Relaxed point defects in AgVF6 (C2/m)

Each is one defect in a periodic cell, named by the atoms that it adds and removes. Nearby atoms may have rearranged, and its site needn't be the most stable one. Unless it was free, the lattice is the bulk crystal's, which may come from another functional.

One F vacancy (Ag8F47V8, charge +1), loosely relaxed in r2SCAN:
63
Lattice="-8.0708 -6.1649 -0.3687 8.0708 -6.1649 0.3687 -5.0938 0 9.0294" pbc="T T T"
Ag -3.973 -3.091 -0.175
F -5.129 -7.447 0.823
F -5.133 -4.912 0.807
F -0.977 -7.903 0.872
F -1.116 -4.362 0.995
F -1.114 -1.821 0.977
F -1.166 -10.666 1.25
F 2.991 -7.416 1.167
F 2.926 -4.886 1.242
F -7.065 -6.179 1.839
F -3.05 -9.301 1.853
F -3.041 -3.08 2.031
V -1.31 -9.095 2.055
V -5.283 -6.167 2.085
F 0.972 -6.22 2.12
F -3.49 -6.188 2.326
V -1.26 -3.078 2.255
V 2.747 -6.191 2.46
F 0.523 -3.083 2.484
F 0.252 -9.481 2.794
F 4.521 -6.155 2.809
F -5.427 -4.882 3.334
F -5.426 -7.426 3.359
F -1.668 -8.216 3.542
F -1.405 -4.341 3.532
F -1.403 -1.791 3.511
F 2.53 -7.522 3.65
F 2.518 -4.977 3.764
Ag -2.528 -6.132 4.541
Ag -6.505 -3.099 4.511
Ag -2.593 -0.08 4.599
Ag 1.464 -3.079 4.683
F -7.725 -7.431 5.297
F -7.792 -4.901 5.286
F -3.524 -10.435 5.43
F -3.902 -1.858 5.395
F -3.661 -7.894 5.562
F -3.778 -4.39 5.566
F 0.324 -7.425 5.717
F 0.328 -4.888 5.695
F -9.66 -6.188 6.361
F -5.555 -9.292 6.462
V -7.868 -6.176 6.573
V -3.817 -3.035 6.741
F -2.023 -2.971 6.749
V -3.784 -9.23 6.758
F -6.079 -6.139 6.77
F -1.585 -6.129 6.768
F -5.61 -3.125 6.759
F -2.013 -9.215 7.05
V 0.204 -6.137 6.977
F 1.99 -6.14 7.194
F -7.987 -7.455 7.831
F -7.993 -4.906 7.837
F -3.844 -1.692 7.939
F -3.972 -10.529 7.995
F -3.993 -7.994 8.059
F -3.721 -4.202 8.117
F 0.074 -4.838 8.229
F 0.074 -7.381 8.26
Ag -13.137 -6.173 8.657
Ag -4.945 -5.994 8.873
Ag -1.266 -3.088 9.056

One interstitial F atom (Ag8F49V8, charge +1), loosely relaxed in r2SCAN:
65
Lattice="-8.0708 -6.1649 -0.3687 8.0708 -6.1649 0.3687 -5.0938 0 9.0294" pbc="T T T"
Ag -4.084 -9.202 -0.098
Ag -4.099 -3.144 -0.069
F -1.164 -10.35 0.707
F -1.173 -1.995 0.736
F -1.124 -7.862 1.016
F -5.309 -7.449 1.018
F -7.665 -6.164 0.993
F -1.169 -4.49 1.04
F -5.346 -4.908 1.093
F 2.875 -4.918 1.228
F 2.846 -7.454 1.265
F -3.044 -9.258 1.928
F -3.066 -3.067 1.972
V -1.244 -9.245 2.147
F -3.357 -6.148 2.089
F 0.92 -6.148 2.239
V -1.264 -3.098 2.166
V -5.143 -6.211 2.293
F 0.531 -9.263 2.391
F 0.513 -3.118 2.402
V 2.695 -6.164 2.514
F 4.475 -6.194 2.772
F -6.763 -6.364 2.972
F -1.369 -10.645 3.258
F -1.354 -1.712 3.299
F -1.437 -8.1 3.517
F -4.756 -7.535 3.497
F -1.47 -4.251 3.54
F -4.925 -4.91 3.558
F 2.497 -7.413 3.801
F 2.544 -4.871 3.761
Ag -10.541 -6.164 4.124
Ag -6.517 -9.085 4.189
Ag -6.53 -3.208 4.213
Ag -2.555 -6.152 4.381
F -7.668 -4.889 5.324
F -3.485 -10.394 5.405
F -7.674 -7.462 5.366
F -3.481 -1.935 5.401
F -3.429 -7.866 5.708
F 0.177 -7.431 5.714
F 0.239 -4.901 5.699
F -3.544 -4.454 5.739
F -9.614 -6.153 6.29
F -5.511 -9.227 6.356
F -5.547 -3.004 6.397
V -7.837 -6.157 6.6
V -3.766 -9.26 6.768
F -1.744 -6.117 6.833
V -3.796 -3.035 6.784
F -6.056 -6.153 6.853
V 0.001 -6.153 6.935
F 1.892 -6.173 7.139
F -2.013 -9.328 7.21
F -2.036 -3.03 7.209
F -4.036 -10.661 7.896
F -8.024 -7.397 7.883
F -8.014 -4.88 7.852
F -4.006 -1.599 7.887
F -4.038 -8.129 8.145
F -0.001 -7.399 8.232
F 0.025 -4.892 8.221
F -4.098 -4.12 8.187
Ag -4.982 -6.15 8.988
Ag 2.619 -6.156 9.034

One interstitial F atom (Ag8F49V8, charge -1), loosely relaxed in r2SCAN:
65
Lattice="-8.0708 -6.1649 -0.3687 8.0708 -6.1649 0.3687 -5.0938 0 9.0294" pbc="T T T"
Ag -3.851 -3.118 -0.069
Ag -0.444 -5.693 0.204
Ag 3.999 -3.179 0.215
F -1.383 -3.477 0.452
F -1.089 -10.321 0.845
F -4.938 -5.085 0.795
F -5.342 -7.594 0.929
F -1.155 -7.802 1.049
F 3.05 -5.15 1.037
F -1.38 -1.38 1.227
F 2.903 -7.663 1.384
F -7.107 -5.945 1.746
F -3.02 -9.255 2.024
V -5.373 -6.238 2.112
F 1.001 -6.171 2.134
V -1.233 -9.161 2.215
F -1.39 -4.871 2.201
F 0.493 -3.086 2.17
V -1.286 -2.921 2.274
F 0.556 -9.131 2.423
F -3.071 -2.968 2.365
F -3.643 -6.517 2.479
V 2.759 -6.23 2.459
F 4.524 -6.257 2.787
F -5.373 -4.858 3.283
F -1.278 -10.506 3.408
F -5.842 -7.361 3.432
F -1.076 -1.459 3.434
F 2.622 -4.776 3.519
F -1.394 -7.975 3.561
F 2.479 -7.304 3.875
F -1.196 -3.605 4.049
Ag -10.508 -6.176 4.153
Ag -2.145 -5.81 4.23
Ag -6.647 -3.199 4.297
Ag 1.222 -3.218 4.621
F -7.666 -5.231 5.219
F -3.517 -10.493 5.407
F 0.502 -5.362 5.397
F -3.64 -4.464 5.524
F -3.647 -1.921 5.46
F -3.641 -7.972 5.553
F -7.807 -7.751 5.631
F 0.219 -7.827 5.954
F -5.584 -9.434 6.361
F -9.681 -6.206 6.389
F -1.575 -6.135 6.543
F -5.605 -3.198 6.47
V -3.828 -9.278 6.736
V -7.904 -6.291 6.657
V -3.825 -3.161 6.745
V 0.174 -6.295 6.91
F -6.137 -6.328 6.976
F -2.047 -3.115 7.037
F -2.072 -9.246 7.122
F 1.941 -6.419 7.209
F -7.989 -4.84 7.722
F -3.974 -10.682 7.89
F 0.132 -4.776 7.882
F -4.163 -8.139 8.048
F -3.964 -4.421 8.029
F -4.027 -1.887 7.999
F -8.173 -7.336 8.105
F -0.169 -7.231 8.397
Ag 2.908 -6.177 9.377

One interstitial Ag atom (Ag9F48V8, charge +1), relaxed in r2SCAN:
65
Lattice="-8.0708 -6.1649 -0.3687 8.0708 -6.1649 0.3687 -5.0938 0 9.0294" pbc="T T T"
Ag 3.941 -3.048 0.223
F -0.806 -3.927 0.735
F -1.005 -10.328 0.83
Ag -2.311 -5.783 0.918
F -4.795 -5.168 0.857
F -1.141 -7.831 1.083
F -5.412 -7.606 1.149
F 2.891 -4.959 1.141
F 2.79 -7.488 1.285
F -1.048 -1.463 1.343
F -7.127 -5.815 1.712
F -2.961 -3.084 1.769
F -3.02 -9.303 1.975
V -1.244 -9.25 2.244
V -5.472 -6.172 2.231
V -1.219 -2.981 2.248
F 0.951 -6.08 2.27
F 0.53 -9.141 2.506
V 2.741 -6.147 2.492
F -3.708 -6.494 2.676
F 4.528 -6.216 2.664
F 0.503 -3.029 2.72
F -1.473 -4.617 3.04
F -5.408 -4.712 3.271
F -1.323 -10.64 3.367
F -1.473 -8.081 3.593
F -5.955 -7.172 3.619
F 2.678 -4.795 3.673
F 2.568 -7.326 3.827
F -1.62 -2.122 3.762
Ag 1.407 -9.198 4.729
Ag -2.436 -6.121 4.684
Ag 5.537 -6.178 4.822
Ag 1.502 -3.169 4.871
F -7.541 -5.122 5.201
F -3.442 -4.063 5.318
F -3.609 -10.434 5.35
F -3.79 -7.896 5.569
F -7.812 -7.69 5.656
F 0.176 -4.978 5.652
F -3.788 -1.561 5.667
F 0.235 -7.499 5.823
F -9.619 -6.033 6.277
F -5.557 -3.204 6.452
F -5.537 -9.395 6.63
V -7.864 -6.177 6.594
V -3.746 -9.278 6.712
V -3.792 -3.003 6.731
F -1.955 -9.168 6.834
F -1.637 -6.185 6.907
F -6.109 -6.313 6.965
V 0.161 -6.158 7.027
F 1.954 -6.129 7.117
F -2.03 -2.834 7.054
F -7.941 -4.741 7.733
F -3.792 -4.453 7.801
F -3.7 -10.631 7.91
F -3.859 -8.134 8.106
F -8.218 -7.164 8.113
F 0.085 -4.797 8.194
F -4.115 -1.949 8.161
F 0.11 -7.349 8.369
Ag -5.09 -12.262 8.884
Ag -4.721 -6.167 8.986
Ag -1.25 -9.202 9.12

F in place of one Ag atom (Ag7F49V8, charge -1, atomic moments summing to 0.9 μB), loosely relaxed in r2SCAN:
64
Lattice="-8.0708 -6.1649 -0.3687 8.0708 -6.1649 0.3687 -5.0938 0 9.0294" pbc="T T T"
Ag -4.016 -3.076 -0.172
F 7.743 -6.168 0.439
F -1.154 -9.897 0.68
F -5.22 -7.451 0.91
F -5.289 -4.911 0.896
F -1.117 -4.347 0.926
F 2.93 -7.417 1.121
F 2.947 -4.894 1.142
F -1.14 -1.83 1.052
F -1.299 -7.514 1.425
F -3.125 -9.217 2.025
F -3.069 -3.137 2.003
V -1.336 -9.125 2.249
F -7.127 -6.244 2.17
V -5.376 -6.179 2.156
F 1.038 -6.139 2.222
V -1.278 -3.12 2.245
F -3.574 -6.136 2.348
V 2.818 -6.164 2.417
F 0.445 -9.059 2.502
F 0.507 -3.137 2.505
F 4.604 -6.186 2.616
F -1.366 -10.672 3.167
F -5.444 -4.88 3.428
F -1.416 -4.458 3.439
F -5.358 -7.448 3.464
F -1.457 -1.919 3.579
F 2.707 -7.455 3.662
F 2.719 -4.901 3.691
F -1.586 -8.237 3.804
Ag -6.567 -9.248 4.315
Ag -6.567 -3.079 4.33
Ag -2.524 -12.302 4.492
Ag -2.55 -6.208 4.517
F -7.776 -7.437 5.336
F -7.785 -4.886 5.324
F -3.588 -4.236 5.322
F -3.577 -10.349 5.389
F 0.338 -7.442 5.542
F 0.29 -4.88 5.544
F -3.743 -7.83 5.732
F -3.658 -1.733 5.656
F -9.677 -6.155 6.382
F -5.618 -9.288 6.509
F -5.536 -3.177 6.542
V -7.892 -6.158 6.591
F -1.501 -6.182 6.677
V -3.841 -9.272 6.817
F -6.109 -6.169 6.792
V 0.306 -6.162 6.835
F 2.06 -6.126 6.797
V -3.747 -3.153 6.762
F -1.95 -3.14 6.941
F -2.055 -9.2 7.083
F -3.83 -4.639 7.793
F -3.973 -10.654 7.888
F -8.01 -7.409 7.888
F -8.013 -4.884 7.863
F 0.218 -7.445 8.077
F 0.183 -4.9 8.096
F -4.069 -8.148 8.22
F -3.868 -2.15 8.194
Ag -5.088 -6.196 9.018
Ag -1.036 -3.093 9.175

F in place of one V atom (Ag8F49V7, charge +2), loosely relaxed in r2SCAN:
64
Lattice="-8.0708 -6.1649 -0.3687 8.0708 -6.1649 0.3687 -5.0938 0 9.0294" pbc="T T T"
Ag -3.958 -9.249 -0.082
F -0.958 -7.58 0.748
F -5.005 -7.337 0.713
F -0.767 -10.862 0.899
F -5.323 -4.833 0.888
F -1.125 -4.273 0.9
F 3.096 -5.008 1.122
F -1.151 -1.746 1.059
F 2.937 -7.525 1.285
F -2.927 -9.28 1.642
F -7.067 -6.418 1.79
F 1.006 -6.06 2.013
F -3.052 -3.101 2.016
V -5.308 -6.181 2.071
F -1.276 -9.254 2.267
F -3.554 -5.95 2.345
V -1.276 -3.092 2.25
V 2.754 -6.174 2.445
F 0.5 -3.091 2.477
F 0.364 -9.237 2.89
F 4.509 -6.295 2.887
F -5.297 -7.541 3.243
F -5.617 -5.032 3.424
F -1.397 -4.444 3.44
F -1.765 -7.635 3.62
F 2.58 -4.831 3.615
F -1.431 -1.918 3.598
F -1.651 -10.898 3.741
F 2.428 -7.35 3.772
Ag -6.501 -9.224 4.353
Ag -2.581 -6.149 4.516
Ag -2.572 -0.03 4.548
Ag 1.422 -9.244 4.601
F -7.623 -7.388 5.28
F -3.823 -10.407 5.425
F -7.607 -4.859 5.369
F -3.502 -4.357 5.507
F -3.515 -1.769 5.543
F -3.752 -7.845 5.609
F 0.417 -7.4 5.7
F 0.405 -4.862 5.727
F -9.643 -6.113 6.161
F -5.544 -3.081 6.261
V -7.858 -6.156 6.565
F -5.61 -9.174 6.666
F -1.566 -6.153 6.656
V -3.826 -9.229 6.775
V -3.816 -3.086 6.769
F -2.04 -9.272 6.894
F -6.083 -6.194 6.959
V 0.218 -6.155 6.964
F 2.004 -6.151 7.274
F -2.089 -3.088 7.28
F -8.137 -7.446 7.755
F -8.095 -4.921 7.848
F -3.891 -10.609 7.942
F -4.118 -4.401 7.993
F -4.129 -1.81 8.028
F -3.832 -8.04 8.124
F 0.026 -7.44 8.203
F 0.025 -4.904 8.228
Ag -13.111 -6.185 8.66
Ag -5.094 -6.134 8.978
Ag -1.143 -9.279 9.186

Ag in place of one F atom (Ag9F47V8, charge +2), loosely relaxed in r2SCAN:
64
Lattice="-8.0708 -6.1649 -0.3687 8.0708 -6.1649 0.3687 -5.0938 0 9.0294" pbc="T T T"
F -4.895 -7.214 0.526
F -5.126 -4.683 0.84
F -0.669 -8.111 0.941
F 3.122 -7.118 0.994
F -1.132 -4.328 1.004
F -1.053 -1.729 1.083
F -1.281 -10.715 1.383
F -6.98 -6.225 1.509
F 2.909 -4.666 1.526
F -3.1 -9.12 1.797
V -5.158 -6.115 1.908
F -3.049 -2.981 1.968
V -1.391 -9.104 2.133
F 0.995 -6.2 2.104
F -3.439 -5.994 2.308
V -1.285 -3.07 2.258
V 2.763 -6.18 2.482
F 0.485 -3.114 2.567
F 4.517 -6.135 2.922
F -5.378 -7.519 3.01
F -0.139 -9.758 3.244
F -5.652 -5.046 3.294
F -1.695 -7.961 3.445
F 2.54 -7.726 3.38
Ag -8.297 -5.986 3.358
F -1.528 -4.263 3.575
F -1.441 -1.766 3.569
F 2.452 -5.223 3.975
Ag -6.476 -9.288 4.303
Ag -2.495 -6.067 4.613
Ag -6.448 -3.052 4.556
Ag -2.866 -0.121 4.812
F -7.535 -7.329 5.25
F -3.967 -2.072 5.29
F -3.525 -10.359 5.392
F -7.768 -4.876 5.43
F -3.655 -7.842 5.535
F 0.342 -7.295 5.571
F 0.204 -4.748 5.739
F -3.887 -4.55 5.731
F -9.582 -6.343 6.392
F -5.53 -9.216 6.469
V -3.756 -9.166 6.749
V -7.811 -6.23 6.697
F -2.074 -3.064 6.742
F -1.553 -6.182 6.85
F -5.659 -3.131 6.824
V -3.867 -3.091 6.779
F -6.038 -6.078 6.906
V 0.238 -6.096 6.913
F -1.978 -9.195 7.003
F 2.038 -6.017 6.988
F -7.844 -7.643 7.774
F -3.859 -1.606 7.786
F -3.952 -10.487 7.956
F -3.907 -7.938 8.049
F -8.066 -5.035 7.981
F 0.294 -7.432 8.121
F 0.149 -4.909 8.28
F -3.764 -4.101 8.267
Ag -4.898 -6.005 8.942
Ag -1.274 -3.169 9.008
Ag -0.972 -9.113 9.154
Ag 2.853 -6.123 9.205
